Relaxed surfaces of SrCu (Pm-3m)

Miller indices refer to the conventional cell with roughly a = 3.7 Å. A slab's termination, or an adsorbate's site, needn't be the most stable one. Unless it was free, the lattice is the bulk crystal's, which may come from another functional.

A (110) slab (6 Cu and 6 Sr atoms), relaxed in r2SCAN+rVV10:
12
Lattice="3.724 0 0 0 5.2666 0 0 0 28.5664" pbc="T T F"
Sr 3.707 0.308 7.435
Cu 1.845 3.147 8.162
Cu 1.846 4.977 9.86
Sr 3.707 2.483 10.43
Sr 3.714 5.114 12.921
Cu 1.851 2.5 13.178
Cu 1.854 5.099 15.427
Sr 3.714 2.463 15.683
Sr 3.723 5.098 18.174
Cu 1.86 2.327 18.744
Cu 1.861 0.497 20.441
Sr 3.723 2.923 21.169

A (210) slab (18 Cu and 18 Sr atoms), relaxed in r2SCAN+rVV10 with the first 14 atoms held:
36
Lattice="7.448 0 0 0 8.3272 0 0 0 30.3889" pbc="T T F"
Sr 0 6.662 12.696
Sr 3.724 6.662 12.696
Cu 1.862 0.833 13.529
Cu 5.586 0.833 13.529
Sr 0 3.331 14.362
Sr 3.724 3.331 14.362
Cu 1.862 5.829 15.194
Cu 5.586 5.829 15.194
Sr 0 0 16.027
Sr 3.724 0 16.027
Cu 1.862 2.498 16.86
Cu 5.586 2.498 16.86
Sr 0 4.996 17.693
Sr 3.724 4.996 17.693
Sr 0 1.055 7.752
Sr 3.724 6.193 8.807
Cu 2.463 3.283 9.012
Cu 4.985 3.283 9.012
Sr 0 5.156 9.056
Cu 1.231 7.766 10.144
Cu 6.217 7.766 10.144
Sr 3.724 1.411 10.906
Sr 0 2.079 11.188
Cu 2.425 4.312 11.191
Cu 5.023 4.312 11.191
Sr 3.724 1.252 19.201
Cu 1.299 7.346 19.198
Cu 6.149 7.346 19.198
Sr 0 1.919 19.483
Cu 2.493 3.892 20.245
Cu 4.955 3.892 20.245
Sr 3.724 6.502 21.333
Cu 1.261 0.048 21.376
Cu 6.187 0.048 21.376
Sr 0 5.465 21.582
Sr 3.724 2.276 22.637

A (211) slab (20 Cu and 20 Sr atoms), relaxed in r2SCAN+rVV10 with the first 20 atoms held:
40
Lattice="6.4502 0 0 0 10.5331 0 0 0 30.6032" pbc="T T F"
Sr 0 2.633 12.261
Cu 3.225 2.633 12.261
Sr 0 7.9 12.261
Cu 3.225 7.9 12.261
Cu 1.075 0 13.781
Sr 4.3 0 13.781
Cu 1.075 5.267 13.781
Sr 4.3 5.267 13.781
Sr 2.15 2.633 15.302
Cu 5.375 2.633 15.302
Sr 2.15 7.9 15.302
Cu 5.375 7.9 15.302
Sr 0 0 16.822
Cu 3.225 0 16.822
Sr 0 5.267 16.822
Cu 3.225 5.267 16.822
Cu 1.075 2.633 18.342
Sr 4.3 2.633 18.342
Cu 1.075 7.9 18.342
Sr 4.3 7.9 18.342
Sr 1.24 0 7.252
Cu 4.426 0 8.144
Sr 4.538 2.876 8.902
Sr 4.538 7.657 8.902
Cu 1.109 2.125 9.473
Cu 1.109 8.409 9.473
Cu 6.14 0 9.831
Sr 1.878 5.267 10.501
Sr 2.67 0 10.77
Cu 5.094 5.267 10.877
Cu 5.656 5.267 19.727
Sr 1.63 0 19.833
Sr 2.422 5.267 20.102
Cu 4.61 0 20.772
Cu 3.192 2.125 21.13
Cu 3.192 8.409 21.13
Sr 6.212 2.876 21.701
Sr 6.212 7.657 21.701
Cu 6.325 0 22.46
Sr 3.06 0 23.352

A (221) slab (13 Cu and 13 Sr atoms), relaxed in r2SCAN+rVV10 with the first 12 atoms held:
26
Lattice="5.2666 0 0 2.6333 7.8998 0 0 0 30.9167" pbc="T T F"
Sr 5.267 5.267 12.045
Cu 2.633 7.022 12.665
Sr 2.633 0.878 13.286
Cu 5.267 2.633 13.907
Sr 2.633 4.389 14.527
Cu 5.267 6.144 15.148
Sr 0 0 15.769
Cu 2.633 1.756 16.389
Sr 5.267 3.511 17.01
Cu 2.633 5.267 17.631
Sr 5.267 7.022 18.251
Cu 5.267 0.878 18.872
Sr 1.495 2.565 7.815
Cu 4.057 1.253 8.516
Cu 4.069 3.574 9.174
Sr 2.7 6.352 9.27
Cu 2.671 0.231 10.153
Sr 5.308 1.717 11.082
Cu 2.668 3.554 11.118
Sr 2.635 2.607 19.535
Sr 2.614 6.193 20.616
Cu 5.444 4.27 20.687
Cu 5.177 7.886 21.245
Sr 5.111 1.645 22.327
Cu 2.126 3.816 22.263
Sr 5.088 5.654 23.414
